Relaxed surfaces of NaCuO2 (Amm2)

Miller indices refer to the conventional cell with roughly a = 5.3 Å, b = 2.7 Å, c = 6.3 Å. A slab's termination, or an adsorbate's site, needn't be the most stable one. Unless it was free, the lattice is the bulk crystal's, which may come from another functional.

A (001) slab (10 Cu, 10 Na and 20 O atoms), relaxed in r2SCAN+U with the first 22 atoms held:
40
Lattice="5.4434 0 0 2.7217 5.3847 0 0 0 30.6366" pbc="T T F"
O 2.722 1.469 11.885
O 5.443 1.469 11.885
Cu 1.361 2.692 11.902
Cu 4.083 2.692 11.902
O 2.722 3.916 11.885
O 5.443 3.916 11.885
Na 0 0 13.737
Na 2.722 0 13.737
O 1.361 1.469 15.049
O 4.083 1.469 15.049
O 4.083 3.916 15.049
O 6.804 3.916 15.049
Cu 2.722 2.692 15.065
Cu 5.443 2.692 15.065
Na 1.361 0 16.9
Na 4.083 0 16.9
O 2.722 1.469 18.212
O 5.443 1.469 18.212
Cu 1.361 2.692 18.228
Cu 4.083 2.692 18.228
O 2.722 3.916 18.212
O 5.443 3.916 18.212
Na 5.442 0.007 7.668
O 1.328 1.492 8.742
O 4.111 1.492 8.742
O 4.05 3.905 8.737
O 6.833 3.905 8.737
Cu 2.72 2.666 8.76
Cu 5.441 2.731 8.761
Na 1.378 0.002 10.538
Na 4.067 0.002 10.539
Na 8.161 5.383 19.933
Na 5.44 5.373 20.158
O 1.327 1.452 21.434
O 4.112 1.452 21.433
Cu 2.719 2.651 21.415
Cu 5.441 2.71 21.416
O 4.049 3.909 21.433
O 6.834 3.909 21.434
Na 2.721 5.372 22.619

A (100) slab (6 Cu, 6 Na and 12 O atoms), relaxed in r2SCAN+U:
24
Lattice="3.4436 0 0 1.2925 5.0003 0 0 0 30.9741" pbc="T T F"
Na 3.32 0.056 7.842
O 0.763 1.775 8.884
O 2.935 4.239 8.882
Cu 1.26 0.533 10.123
Cu 3.571 3.002 10.078
O 0.698 1.788 11.324
O 3.043 4.244 11.325
Na 2.39 2.503 12.799
Na 1.304 4.992 12.789
O 0.683 1.767 14.263
O 3.05 4.27 14.264
Cu 1.235 0.525 15.487
Cu 3.603 3.025 15.487
O 0.682 1.77 16.71
O 3.051 4.267 16.711
Na 0.022 0.003 18.175
Na 2.379 2.492 18.185
O 0.675 1.744 19.649
O 3.066 4.288 19.65
Cu 1.203 0.502 20.896
Cu 3.628 3.034 20.851
O 0.567 1.739 22.092
O 3.131 4.275 22.09
Na 2.245 2.556 23.132

A (001) slab (5 Cu, 5 Na and 10 O atoms), relaxed in r2SCAN+U with the first 8 atoms held:
20
Lattice="2.7217 0 0 0 5.3847 0 0 0 28.8017" pbc="T T F"
O 0 1.469 11.885
Cu 1.361 2.692 11.902
O 0 3.916 11.885
Na 0 0 13.737
O 1.361 1.469 15.049
O 1.361 3.916 15.049
Cu 0 2.692 15.065
Na 1.361 0 16.9
Na 0 0 7.789
O 1.361 1.448 8.673
Cu 0 2.692 8.734
O 1.361 3.936 8.673
Na 1.361 0 10.652
O 0 1.47 18.167
Cu 1.361 2.692 18.195
O 0 3.914 18.167
Na 0 0 20.105
O 1.361 1.503 21.204
O 1.361 3.881 21.204
Cu 0 2.692 21.26

A (102) slab (6 Cu, 6 Na and 12 O atoms), relaxed in r2SCAN+U with the first 8 atoms held:
24
Lattice="2.7217 0 0 1.3609 6.2451 0 0 0 29.6969" pbc="T T F"
O 2.722 4.206 12.865
Cu 1.361 3.159 13.499
Na 1.361 0.165 13.717
O 2.722 2.096 14.104
O 1.361 5.808 15.592
Cu 2.722 4.761 16.226
Na 2.722 1.767 16.445
O 1.361 3.698 16.832
O 2.722 1.037 7.642
Cu 2.722 6.166 8.068
Na 2.722 3.147 8.359
O 1.361 5.015 8.52
O 1.361 2.622 10.246
Cu 2.722 1.546 10.817
Na 1.361 4.812 10.958
O 1.361 0.457 11.376
O 1.361 1.195 18.363
Cu 2.722 0.108 18.926
Na 1.361 3.364 19.172
O 2.722 5.259 19.477
O 2.722 2.888 21.253
Cu 1.361 1.751 21.734
Na 2.722 5.103 21.737
O 2.722 0.611 22.171

A (104) slab (14 Cu, 14 Na and 28 O atoms), relaxed in r2SCAN+U with the first 20 atoms held:
56
Lattice="5.4434 0 0 1.3609 11.2243 0 0 0 25.4428" pbc="T T F"
Cu 1.361 3.849 10.961
Cu 4.083 3.849 10.961
O 2.722 2.671 11.29
O 5.443 2.671 11.29
Na 2.722 6.95 11.963
Na 5.443 6.95 11.963
O 1.361 11.077 12.118
O 4.083 11.077 12.118
Cu 2.722 9.907 12.478
Cu 5.443 9.907 12.478
O 1.361 8.729 12.808
O 4.083 8.729 12.808
Na 2.722 1.783 13.48
Na 5.443 1.783 13.48
O 1.361 5.91 13.636
O 4.083 5.91 13.636
Cu 2.722 4.741 13.996
Cu 5.443 4.741 13.996
O 1.361 3.562 14.325
O 4.083 3.562 14.325
Na 5.438 0.163 7.619
O 1.365 4.261 7.664
O 4.059 4.26 7.662
Cu 2.712 3.073 7.929
Cu 5.434 3.112 7.951
O 1.332 1.909 8.233
O 4.092 1.908 8.231
Na 1.365 6.021 9.004
Na 4.081 6.017 9.005
O 2.7 10.164 9.109
O 5.465 10.164 9.11
Cu 1.361 8.981 9.433
Cu 4.083 9.004 9.389
O 2.734 7.791 9.679
O 5.431 7.79 9.678
Na 1.385 0.913 10.356
Na 4.059 0.914 10.357
O 2.721 5.033 10.665
O 5.444 5.032 10.66
Na 4.07 7.805 14.888
Na 1.35 7.847 15.15
O 1.35 0.791 15.337
O 4.08 0.79 15.337
Cu 1.354 10.802 15.647
Cu 4.075 10.823 15.605
O 2.745 9.621 15.943
O 5.405 9.622 15.944
Na 1.347 2.788 16.419
Na 4.07 2.782 16.423
O 2.731 6.747 16.783
O 5.411 6.746 16.782
Cu 4.07 5.532 17.048
Cu 1.349 5.564 17.078
O 2.702 4.353 17.322
O 5.439 4.353 17.322
Na 4.073 8.489 17.521
